Relaxed structures from a DFT study of the etch step HF(g) → F (on 1 Ir) + H (on 1 O) (HF splitting its H-F bond, starting over Ir and O) on Ir(111), with a quarter layer of O in fcc hollows (2×2)

They can include metastable forms and reference structures, such as a clean host or a free molecule. Learned potentials proposed many of the starting structures, and made any amorphous part.

A slab (FHIr64O4), relaxed in r2SCAN+rVV10 with the first 32 atoms held:
70
Lattice="10.8437 0 0 -5.4218 9.3909 0 0 0 22.5" pbc="T T F"
Ir 0 1.565 6
Ir 2.711 1.565 6
Ir 5.422 1.565 6
Ir 8.133 1.565 6
Ir -1.355 3.913 6
Ir 1.355 3.913 6
Ir 4.066 3.913 6
Ir 6.777 3.913 6
Ir -2.711 6.261 6
Ir 0 6.261 6
Ir 2.711 6.261 6
Ir 5.422 6.261 6
Ir -4.066 8.608 6
Ir -1.355 8.608 6
Ir 1.355 8.608 6
Ir 4.066 8.608 6
Ir 1.355 0.783 8.213
Ir 4.066 0.783 8.213
Ir 6.777 0.783 8.213
Ir 9.488 0.783 8.213
Ir 0 3.13 8.213
Ir 2.711 3.13 8.213
Ir 5.422 3.13 8.213
Ir 8.133 3.13 8.213
Ir -1.356 5.478 8.213
Ir 1.355 5.478 8.213
Ir 4.066 5.478 8.213
Ir 6.777 5.478 8.213
Ir -2.711 7.826 8.213
Ir 0 7.826 8.213
Ir 2.711 7.826 8.213
Ir 5.422 7.826 8.213
Ir 0.004 0 10.38
Ir 2.706 0.001 10.379
Ir 6.774 2.348 10.4
Ir -1.357 2.35 10.381
Ir 1.352 2.355 10.409
Ir 4.065 2.351 10.38
Ir -2.709 4.693 10.381
Ir -0.005 4.693 10.377
Ir 2.716 4.691 10.377
Ir 5.42 4.694 10.38
Ir -4.067 7.047 10.381
Ir -1.358 7.045 10.399
Ir 1.354 7.043 10.378
Ir 4.064 7.045 10.398
Ir 0.005 9.387 10.392
Ir 2.705 9.388 10.392
Ir 0.066 1.604 12.644
Ir 2.651 1.604 12.64
Ir 5.486 1.601 12.64
Ir 8.072 1.603 12.637
Ir 6.781 3.839 12.64
Ir -1.349 3.909 12.562
Ir 1.359 3.862 12.639
Ir 4.07 3.91 12.561
Ir -2.65 6.293 12.637
Ir -0.066 6.283 12.611
Ir 2.781 6.282 12.615
Ir 5.366 6.294 12.634
Ir -1.359 8.535 12.635
Ir 4.077 8.533 12.636
Ir -4.062 8.608 12.562
Ir 1.361 8.597 12.578
O 4.07 0.778 13.827
O 9.488 0.778 13.824
O 6.779 5.478 13.831
O 1.358 5.523 13.872
H 1.355 7.109 14.99
F 1.357 8.043 15.096

A slab (FHIr64O4), relaxed in r2SCAN+rVV10 with the first 32 atoms held:
70
Lattice="10.8437 0 0 -5.4218 9.3909 0 0 0 22.5" pbc="T T F"
Ir 0 1.565 6
Ir 2.711 1.565 6
Ir 5.422 1.565 6
Ir 8.133 1.565 6
Ir -1.355 3.913 6
Ir 1.355 3.913 6
Ir 4.066 3.913 6
Ir 6.777 3.913 6
Ir -2.711 6.261 6
Ir 0 6.261 6
Ir 2.711 6.261 6
Ir 5.422 6.261 6
Ir -4.066 8.608 6
Ir -1.355 8.608 6
Ir 1.355 8.608 6
Ir 4.066 8.608 6
Ir 1.355 0.783 8.213
Ir 4.066 0.783 8.213
Ir 6.777 0.783 8.213
Ir 9.488 0.783 8.213
Ir 0 3.13 8.213
Ir 2.711 3.13 8.213
Ir 5.422 3.13 8.213
Ir 8.133 3.13 8.213
Ir -1.356 5.478 8.213
Ir 1.355 5.478 8.213
Ir 4.066 5.478 8.213
Ir 6.777 5.478 8.213
Ir -2.711 7.826 8.213
Ir 0 7.826 8.213
Ir 2.711 7.826 8.213
Ir 5.422 7.826 8.213
Ir 2.715 4.693 10.347
Ir -0.002 0.001 10.384
Ir 2.707 0.007 10.371
Ir 5.423 0.001 10.381
Ir 8.13 0.004 10.379
Ir 1.354 2.343 10.417
Ir 6.775 2.349 10.409
Ir 9.484 2.348 10.379
Ir 4.067 2.359 10.4
Ir 0.002 4.687 10.397
Ir 5.412 4.689 10.4
Ir 8.133 4.694 10.382
Ir -1.364 7.048 10.415
Ir 1.363 7.046 10.397
Ir 4.07 7.047 10.417
Ir 6.769 7.043 10.371
Ir 2.668 1.546 12.622
Ir 0.041 1.591 12.632
Ir 5.471 1.595 12.64
Ir 8.077 1.597 12.641
Ir -1.33 3.928 12.562
Ir 1.342 3.895 12.609
Ir 4.024 3.937 12.606
Ir 6.776 3.855 12.64
Ir -2.679 6.291 12.633
Ir -0.042 6.285 12.566
Ir 2.72 6.281 12.609
Ir 5.417 6.307 12.622
Ir -4.07 8.61 12.566
Ir -1.365 8.566 12.633
Ir 1.355 8.579 12.562
Ir 4.064 8.56 12.632
O 4.084 0.782 13.874
O 9.478 0.788 13.862
O 6.786 5.462 13.874
O 2.611 4.753 13.969
H 1.315 5.503 15.048
F 0.509 5.968 15.186
